Relaxed structures: amorphous In70Sn25Si5 oxide

A learned potential made each cell by melting and quenching, and DFT then relaxed it at 0 K.

A cell of the glass, with its volume free (In26O61Si2Sn9), relaxed in r2SCAN+rVV10:
98
Lattice="10.8117 0 0 0 10.8117 0 0 0 10.8117" pbc="T T T"
In 1.274 3.214 0.092
O 3.193 4.082 0.138
Sn 6.659 9.51 0.079
In 1.665 6.234 0.21
O 5.549 7.493 0.379
In 0.647 9.773 0.662
O 8.678 5.475 0.774
Sn 3.475 0.468 0.909
In 6.727 2.21 0.931
O 8.962 2.036 1.049
O 4.965 9.926 1.217
O 1.705 1.467 1.332
O 0.545 4.764 1.278
In 7.231 6.841 1.342
In 4.261 4.59 1.819
In 4.023 7.997 1.77
O 2.321 9.376 1.904
O 7.374 8.909 1.99
O 2.83 6.34 2.11
O 5.925 3.468 2.544
Sn 9.899 5.413 2.462
O 10.377 10.121 2.479
O 5.625 6.005 2.645
O 6.968 0.956 2.688
O 3.924 1.308 2.723
O 10.752 7.436 2.784
In 9.107 0.999 2.989
O 2.788 3.859 3.168
O 8.204 6.421 3.183
Sn 2.082 1.978 3.342
O 8.67 3.908 3.425
In 6.151 9.892 3.446
O 0.091 2.128 3.613
Sn 1.106 9.148 3.584
In 9.047 8.309 3.658
Sn 6.895 4.904 3.837
O 4.579 8.526 3.808
In 5.514 2.012 3.971
O 0.171 4.936 4.144
In 2.115 5.666 4.092
O 1.985 0.035 4.182
O 7.992 9.84 4.458
O 1.862 7.746 4.887
O 5.334 0.263 4.991
Sn 9.979 3.334 4.963
O 8.797 1.596 5.208
O 6.328 3.462 5.209
O 10.601 9.473 5.169
O 2.987 2.257 5.284
O 9.381 7.039 5.415
O 6.404 6.098 5.467
In 3.403 0.071 5.626
In 4.625 7.432 5.563
O 3.622 5.49 5.67
Sn 0.187 7.859 6.342
In 8.811 10.417 6.268
O 0.678 3.192 6.449
O 8.905 4.083 6.493
O 6.23 8.529 6.6
Si 2.12 2.448 6.68
In 5.419 4.626 6.763
O 0.766 6.043 6.906
In 7.907 6.965 6.857
O 1.924 0.871 7.063
In 7.736 2.319 7.1
O 6.955 0.161 7.319
O 4.231 10.19 7.369
O 3.714 7.468 7.514
O 9.217 8.648 7.458
Si 5.843 9.825 7.534
In 2.557 5.519 7.717
O 9.449 0.902 7.836
O 2.932 3.252 7.797
O 5.924 2.941 7.857
O 1.047 8.996 7.865
In 10.403 4.472 7.986
O 6.666 5.995 8.217
In 0.595 0.216 8.452
O 4.352 5.145 8.612
O 9.248 6.111 8.615
In 2.957 9.01 8.747
O 8.664 3.146 9.029
O 5.671 9.223 9.092
In 5.093 6.995 9.222
O 1.16 4.881 9.358
In 9.694 8.058 9.412
In 4.565 3.236 9.461
O 0.293 2.005 9.598
In 7.814 4.931 9.715
Sn 9.165 1.365 9.95
O 10.075 10.29 10.029
O 2.319 10.498 10.12
O 3.169 7.503 10.226
O 7.893 8.043 10.343
O 7.326 0.523 10.394
O 6.204 4.024 10.707
O 0.386 7.838 10.746
O 4.769 1.613 10.751

A cell of the glass, with its volume free (In26O61Si2Sn9), relaxed in r2SCAN+rVV10:
98
Lattice="10.8067 0 0 0 10.8067 0 0 0 10.8067" pbc="T T T"
O 4.431 1.607 0.069
O 0.53 4.67 0.179
O 8.252 6.107 0.215
In 7.937 0.319 0.28
In 5.064 9.053 0.267
O 8.971 9.324 0.395
O 0.956 10.162 0.4
Sn 7.308 4.295 0.554
In 10.646 2.698 0.715
O 0.313 7.278 0.714
In 3.411 3.627 0.961
O 5.453 4.387 1.296
O 7.275 1.99 1.447
O 2.912 5.591 1.524
O 3.527 8.474 1.478
O 6.211 10.192 1.654
O 10.24 1.058 1.925
In 5.329 1.247 2.035
In 9.618 8.244 2.035
Si 0.655 10.733 1.961
O 2.128 0.534 2.262
In 1.017 5.725 2.325
O 0.792 3.532 2.541
O 7.769 4.456 2.598
O 3.98 2.654 2.755
O 7.697 7.744 2.802
O 9.993 6.382 2.988
In 3.746 7.073 2.986
O 0.201 9.529 2.961
In 8.296 2.148 3.332
In 5.585 4.253 3.396
O 1.815 7.255 3.649
In 6.624 9.428 3.669
Sn 8.231 6.047 3.821
O 8.219 0.119 3.852
In 2.95 1.139 4.048
O 5.03 0.405 4.115
Si 0.402 3.228 4.088
O 3.994 5.325 4.107
O 5.051 8.177 4.226
O 6.541 2.697 4.364
O 9.623 3.298 4.365
O 0.964 1.801 4.659
O 6.512 5.682 4.869
O 1.087 4.426 4.962
In 1.287 8.677 5.009
O 7.907 8.685 5.391
O 3.628 2.49 5.592
O 8.94 5.792 5.693
O 2.393 10.629 5.65
Sn 5.477 1.69 5.773
In 3.219 4.511 5.757
Sn 8.785 10.504 5.77
O 10.718 9.972 5.926
In 5.489 7.41 6.102
O 6.963 0.455 6.283
O 0.228 7.24 6.354
O 2.852 8.062 6.549
Sn 0.811 0.998 6.589
In 10.513 4.661 6.576
O 9.581 1.332 6.664
In 7.07 4.844 6.847
In 9.027 7.626 6.88
O 5.947 3.118 7.113
O 4.834 5.679 7.168
O 2.182 5.112 7.327
O 5.302 9.018 7.398
In 3.348 9.913 7.524
O 0.592 2.858 7.593
O 7.157 6.864 7.618
O 4.782 0.8 7.741
O 8.795 4.074 7.667
Sn 1.643 7.021 7.783
O 8.562 9.736 7.817
Sn 6.556 10.435 8.063
O 1.771 0.401 8.267
In 8.989 2.258 8.519
O 0.201 5.579 8.539
O 1.082 8.585 8.936
In 5.32 2.499 9.062
In 1.606 3.958 9.068
O 9.41 7.587 9.07
O 7.131 1.304 9.217
Sn 4.647 5.723 9.187
O 2.88 6.696 9.421
O 6.311 4.426 9.518
In 10.207 9.682 9.461
O 3.685 3.966 9.555
In 7.421 7.566 9.641
O 3.536 9.681 9.779
O 9.771 0.913 9.912
O 6.698 9.565 9.873
Sn 10.099 6.037 10.243
In 2.526 0.614 10.299
O 5.534 7.081 10.35
O 8.936 3.455 10.543
O 1.767 2.481 10.686
In 2.102 8.197 10.786

A cell of the glass, with its volume free (In26O63Si2Sn10), relaxed in r2SCAN+rVV10:
101
Lattice="10.9559 0 0 0 10.9559 0 0 0 10.9559" pbc="T T T"
O 10.423 6.223 0.056
O 7.866 7.361 0.107
O 3.801 9.612 0.114
O 7.75 4.717 0.162
O 2.769 6.918 0.236
O 9.928 10.284 0.171
O 9.939 2.519 0.344
O 3.614 4.235 0.378
In 9.762 8.261 0.605
O 5.658 6.408 0.843
In 7.825 2.496 0.902
Si 7.201 6.097 0.921
Sn 2.258 8.812 1.063
In 5.337 10.545 1.062
In 0.051 0.826 1.162
O 7.039 0.699 1.464
O 1.055 4.745 1.623
In 9.906 4.869 1.631
In 4.356 2.742 1.661
O 1.782 10.684 1.694
In 3.988 5.894 1.841
O 0.583 8.163 1.886
O 6.27 3.362 2.103
O 7.945 5.892 2.377
O 6.063 9.228 2.431
O 8.867 8.553 2.489
O 8.988 3.28 2.654
O 3.129 7.856 2.74
O 4.181 0.944 2.767
O 1.007 2.115 2.8
In 7.909 10.335 2.78
O 9.782 0.384 2.942
O 3.506 4.134 3.063
O 10.494 6.139 3.287
In 2.149 0.437 3.587
In 1.506 4.268 3.604
O 5.165 6.11 3.756
Sn 1.051 7.62 3.775
In 5.073 8.145 3.806
Sn 10.185 2.066 3.923
In 7.302 3.832 3.891
Sn 8.843 7.115 3.869
O 6.965 0.152 4.502
O 1.716 9.464 4.629
In 5.156 1.111 4.698
O 10.884 3.746 4.743
O 1.999 6.111 4.683
O 7.271 8.044 4.868
O 10.347 8.15 4.895
O 5.656 3.1 4.979
In 4.296 4.679 5.006
O 8.635 2.409 5.141
O 8.189 5.456 5.078
O 0.52 1.003 5.231
O 4.894 9.561 5.354
O 3.172 0.826 5.475
O 2.502 3.795 5.757
In 10.76 9.983 5.754
Sn 6.894 9.8 6.05
In 9.637 4.186 6.347
O 8.829 10.402 6.35
In 3.028 9.639 6.411
Sn 1.826 2.057 6.526
In 7.138 6.608 6.505
O 5.262 5.724 6.64
In 1.672 5.83 6.851
O 10.54 5.952 6.863
In 8.347 1.423 6.986
O 2.68 7.661 6.979
O 6.375 0.578 7.146
O 7.864 3.467 7.275
O 0.205 2.85 7.386
O 6.813 8.448 7.466
O 0.893 10.254 7.508
O 2.979 1.766 8.146
O 3.245 5.002 8.141
Si 4.754 5.586 8.195
O 3.802 9.87 8.331
O 7.77 6.153 8.471
O 9.573 0.965 8.661
In 9.993 6.45 8.838
O 5.511 4.347 8.954
O 1.227 6.458 8.994
O 4.87 6.995 8.999
Sn 7.557 4.176 9.117
O 9.618 4.273 9.107
In 2.91 7.956 9.052
In 5.99 0.729 9.174
O 9.637 8.476 9.218
Sn 10.677 10.217 9.214
Sn 10.708 2.584 9.382
In 3.504 3.29 9.476
In 6.694 8.079 9.491
In 2.811 0.118 9.683
O 7.197 2.305 9.832
O 1.403 3.666 9.877
O 0.9 0.929 10.026
O 1.457 9.219 10.079
O 6.42 9.989 10.193
O 4.382 1.452 10.527
Sn 1.436 5.456 10.757

A cell of the glass, with its volume free (In26O61Si2Sn9), relaxed in r2SCAN+rVV10:
98
Lattice="11.0917 0 0 0 11.0917 0 0 0 11.0917" pbc="T T T"
In 10.795 2.164 0.458
In 7.637 0.223 0.597
O 9.7 0.444 0.561
O 4.424 5.045 0.611
In 9.999 9.439 0.582
Sn 2.924 3.773 0.776
In 8.416 5.251 0.977
O 5.592 10.746 0.996
O 9.965 3.9 1.38
O 9.588 6.904 1.541
O 8.184 9.401 1.536
O 2.84 7.4 1.607
O 2.355 0.385 1.66
O 0.485 8.835 1.659
In 0.615 6.706 1.79
In 4.772 6.741 1.935
O 6.84 6.624 2.128
O 1.872 4.878 2.168
In 2.344 9.407 2.179
O 7.337 3.946 2.3
O 0.64 2.128 2.431
O 7.358 0.881 2.615
O 3.252 2.713 2.583
Si 2.101 1.535 2.776
In 5.868 10.473 3.045
In 11.079 4.058 3.14
In 8.404 7.927 3.063
O 4.031 9.529 3.318
Sn 7.92 2.488 3.545
O 4.596 5.715 3.742
In 6.639 5.263 3.823
O 0.08 6.101 3.811
In 3.09 4.4 4.022
O 6.922 9.094 4.224
O 2.185 1.013 4.318
O 9.558 3.281 4.313
O 9.691 9.229 4.313
O 1.649 9.301 4.415
O 5.12 0.365 4.751
O 7.862 6.588 4.799
O 6.703 3.468 4.867
O 1.301 3.807 4.934
Sn 3.242 10.445 5.003
O 8.094 1.311 5.325
In 8.193 10.376 5.337
O 3.871 3.321 5.741
Sn 0.06 9.116 5.661
In 5.565 2.079 5.808
In 0.494 5.669 5.815
In 6.658 7.649 6.121
O 4.135 9.099 6.224
In 1.981 2.167 6.283
In 9.449 2.673 6.308
O 2.485 6.144 6.482
O 3.392 0.541 6.716
O 11.026 7.448 6.755
O 5.136 6.458 6.884
O 6.822 9.684 6.911
O 9.611 9.962 6.906
O 0.047 1.653 6.987
O 10.278 4.504 7.009
O 1.122 10.179 6.984
In 3.774 4.674 7.399
Sn 3.554 7.604 7.476
Sn 4.998 10.545 7.525
O 5.987 1.221 7.608
O 7.936 7.239 7.818
O 8.1 3.176 7.941
O 2.105 3.501 7.928
Sn 10.925 0.005 8.216
In 8.604 5.329 8.314
In 8.275 9.233 8.461
O 9.028 0.697 8.621
O 5.285 4 8.649
O 4.868 8.817 8.644
O 2.134 8.294 8.755
In 0.187 7.502 8.899
In 0.41 4.007 8.961
Si 8.548 2.152 9.165
O 3.638 6.208 9.154
O 10.353 5.72 9.344
O 4.519 0.148 9.463
In 5.405 2.128 9.47
O 10.2 9.232 9.511
O 0.833 0.668 9.83
O 9.855 2.907 9.779
In 5.521 5.641 9.964
O 7.152 9.956 10.008
O 7.525 5.352 10.186
O 7.35 1.944 10.28
Sn 5.258 9.549 10.531
In 2.716 0.498 10.586
Sn 2.878 7.553 10.572
O 1.292 3.388 10.81
O 1.086 6.778 10.774
O 3.832 2.277 10.868
O 5.031 7.578 11.028
O 3.184 9.537 11.082

A cell of the glass, with its volume free (In26O61Si2Sn9), relaxed in r2SCAN+rVV10:
98
Lattice="10.8786 0 0 0 10.8786 0 0 0 10.8786" pbc="T T T"
O 8.27 9.138 0.17
O 1.618 6.705 0.267
Sn 3.581 7.132 0.262
In 9.875 10.591 0.25
O 0.881 1.049 0.453
O 8.357 3.56 0.494
O 3.235 9.14 0.549
O 5.502 2.597 0.757
O 9.621 6.461 0.792
O 5.539 7.961 0.757
Sn 1.411 2.919 0.88
In 7.559 7.2 0.86
O 0.342 9.324 1.032
In 7.509 1.848 1.377
Sn 4.77 4.416 1.377
Sn 5.05 9.779 1.482
O 3.659 0.565 1.718
In 9.638 4.6 1.813
O 6.567 5.308 1.763
In 0.29 7.511 1.863
In 1.882 10.346 1.86
O 2.901 3.624 1.954
O 3.809 6.154 2.019
O 9.152 0.536 2.098
O 6.322 0.292 2.391
O 0.238 3.077 2.594
O 7.345 8.259 2.787
O 0.377 5.769 2.975
O 8.27 2.992 3.116
In 4.546 1.628 3.25
O 1.833 8.482 3.229
O 5.224 3.57 3.286
O 4.508 9.176 3.379
In 8.127 10.044 3.374
Sn 7.029 4.464 3.582
O 8.613 5.691 3.596
O 0.954 0.299 3.718
In 10.018 1.653 3.742
In 3.567 7.288 3.712
In 1.639 4.295 3.77
O 9.976 8.493 3.803
O 2.949 2.879 4.596
O 5.913 5.774 4.646
In 7.303 7.298 4.604
O 8.545 0.582 4.814
O 2.86 5.648 4.832
In 10.284 6.44 4.801
Sn 0.698 9.364 4.763
O 4.41 0.794 5.1
In 4.427 4.358 5.377
O 6.627 9.168 5.405
Sn 4.352 9.754 5.386
O 0.281 4.667 5.464
In 2.082 1.307 5.61
O 10.793 2.041 5.743
O 3.996 7.842 5.715
O 2.346 10.13 5.846
O 6.037 3.151 5.868
O 0.78 7.626 5.918
O 8.683 6.775 6.115
O 10.502 10.105 6.338
In 9.196 0.807 6.794
In 2.513 6.77 6.856
Si 6.627 9.146 7.041
Sn 0.26 3.662 7.141
O 4.107 5.33 7.323
O 2.027 2.566 7.394
Si 6.455 3.18 7.431
O 5.151 9.797 7.377
O 7.768 2.245 7.75
O 6.743 7.664 7.679
O 7.794 10.111 7.676
O 6.9 4.745 7.762
In 0.124 8.855 7.886
Sn 8.387 6.291 8.033
O 1.438 5.163 8.175
O 9.638 4.663 8.296
O 2.036 8.275 8.274
O 10.423 2.146 8.364
O 5.186 2.829 8.462
In 3.197 3.979 8.612
In 5.574 6.049 8.816
O 9.953 7.329 8.759
O 3.147 0.444 8.934
In 3.662 9.404 8.964
In 1.236 1.114 9.126
O 10.665 10.475 9.148
O 4.24 7.499 9.282
In 8.889 3.007 9.51
In 7.294 10.231 9.68
In 0.195 5.929 9.85
O 7.403 6.264 9.815
In 4.492 1.567 10.131
O 2.643 2.713 10.145
O 8.271 1.059 10.359
O 4.273 5.142 10.39
O 5.395 10.553 10.381
O 0.094 4.059 10.842

A cell of the glass, with its volume free (In26O61SiSn10), relaxed in r2SCAN+rVV10:
98
Lattice="10.856 0 0 0 10.856 0 0 0 10.856" pbc="T T T"
O 4.303 1.496 0.227
O 5.64 6.899 0.504
Sn 7.787 7.076 0.549
O 7.71 5.109 0.586
O 1.435 5.849 0.626
O 9.813 6.974 0.695
Sn 8.389 0.625 0.769
O 7.294 2.445 0.802
Sn 3.034 0.056 0.877
Sn 3.911 7.917 1.048
Sn 0.364 2.184 1.247
O 10.249 3.997 1.333
In 2.994 4.476 1.349
O 1.083 0.299 1.44
In 0.298 9.067 1.467
O 2.47 9.086 1.817
O 9.28 9.936 1.775
O 6.788 0.106 1.923
In 5.516 1.714 1.905
O 2.086 2.747 2.116
Sn 0.079 5.842 2.081
In 8.349 3.861 2.273
O 3.707 6.271 2.335
O 9.57 1.647 2.412
O 4.63 3.478 2.501
O 7.556 7.679 2.5
O 3.83 0.493 2.701
O 4.882 8.636 2.766
In 5.716 6.667 2.996
O 0.056 7.693 3.047
O 6.873 5.082 3.297
O 1.466 5.11 3.376
In 6.614 9.614 3.422
O 9.556 5.379 3.591
O 7.38 2.585 3.661
In 9.642 10.851 3.802
In 3.002 2.246 4.005
In 3.4 9.744 4.05
Sn 5.719 3.758 4.208
In 9.088 7.436 4.151
In 2.972 6.127 4.48
O 8.305 9.357 4.539
O 5.046 1.919 4.707
O 0.518 10.107 4.755
O 1.086 2.526 4.877
In 0.153 4.351 4.909
O 3.861 4.238 5.027
O 4.995 6.714 4.995
O 2.531 8.121 5.071
O 5.319 9.795 5.185
O 2.913 0.51 5.389
In 8.089 2.529 5.622
O 9.411 0.935 5.697
O 6.599 4.124 6.035
O 1.473 5.567 6.002
In 0.896 0.897 6.138
O 10.041 7.681 6.082
Sn 0.917 8.614 6.122
O 9.468 4.002 6.234
In 5.737 8.074 6.38
In 4.865 0.76 6.467
O 7.56 6.936 6.511
O 6.86 1.51 6.996
In 4.748 4.119 7.019
In 8.098 5.096 7.418
O 1.581 9.985 7.428
O 7.159 9.423 7.497
O 3.879 2.387 7.647
Si 1.832 5.809 7.55
In 8.397 0.393 7.696
O 3.419 5.538 7.779
O 1.535 7.41 7.845
Sn 8.717 8.092 7.753
O 0.018 1.486 7.951
O 9.777 9.754 8.058
O 4.647 10.484 8.21
O 5.004 7.926 8.362
O 6.142 4.917 8.584
O 0.886 5.004 8.597
O 9.373 6.472 8.681
O 8.58 3.531 8.816
In 3.05 9.14 8.788
In 10.593 3.233 9.03
Sn 6.077 9.594 9.34
In 0.343 10.725 9.314
In 4.618 6.128 9.512
In 3.229 2.393 9.577
O 2.373 0.155 9.796
O 7.462 0.194 9.808
O 7.583 8.255 9.826
In 0.365 6.791 9.857
In 6.948 3.741 10.101
O 3.038 7.438 10.144
O 1.318 2.829 10.347
O 0.574 8.855 10.267
O 4.112 4.247 10.415
O 9.984 1.299 10.546
O 4.588 9.578 10.852
